Relaxed surfaces of SnO4Na4 (P-421c)

Miller indices refer to the conventional cell with roughly a = 6.7 Å, c = 5.9 Å. A slab's termination, or an adsorbate's site, needn't be the most stable one. Unless it was free, the lattice is the bulk crystal's, which may come from another functional.

A (110) slab (24 Na, 24 O and 6 Sn atoms), relaxed in r2SCAN:
54
Lattice="5.7538 0 0 0 9.2668 0 0 0 27.5995" pbc="T T F"
Na 2.572 1.314 7.514
Na 5.449 3.32 7.514
O 4.229 5.203 7.841
O 1.352 8.697 7.841
Na 0.27 6.551 8.199
Na 3.147 7.349 8.199
O 4.58 1.479 8.498
O 1.703 3.154 8.498
Sn 0.056 0.099 9.157
Sn 2.933 4.534 9.157
O 1.869 6.086 9.783
O 4.745 7.814 9.783
Na 3.126 1.685 10.323
Na 0.249 2.948 10.323
O 1.033 0.75 10.744
O 3.91 3.883 10.744
Na 5.506 5.677 10.884
Na 2.629 8.223 10.884
Na 2.619 5.656 12.019
Na 5.496 8.244 12.019
O 3.912 0.65 12.303
O 1.035 3.984 12.303
Na 0.151 1.765 12.788
Na 3.028 2.869 12.788
O 4.622 6.146 13.116
O 1.745 7.755 13.116
Sn 2.812 0 13.8
Sn 5.689 4.633 13.8
O 1.745 1.512 14.484
O 4.622 3.121 14.484
Na 3.028 6.398 14.811
Na 0.151 7.502 14.811
O 1.035 5.283 15.297
O 3.912 8.617 15.297
Na 5.496 1.023 15.581
Na 2.619 3.611 15.581
Na 2.629 1.044 16.716
Na 5.506 3.59 16.716
O 3.91 5.384 16.856
O 1.033 8.516 16.856
Na 0.249 6.318 17.277
Na 3.126 7.582 17.277
O 4.745 1.452 17.816
O 1.869 3.181 17.816
Sn 2.933 4.733 18.442
Sn 0.056 9.167 18.442
O 1.703 6.112 19.101
O 4.58 7.788 19.101
Na 3.147 1.918 19.4
Na 0.27 2.716 19.4
O 1.352 0.57 19.759
O 4.229 4.063 19.759
Na 5.449 5.947 20.085
Na 2.572 7.953 20.085
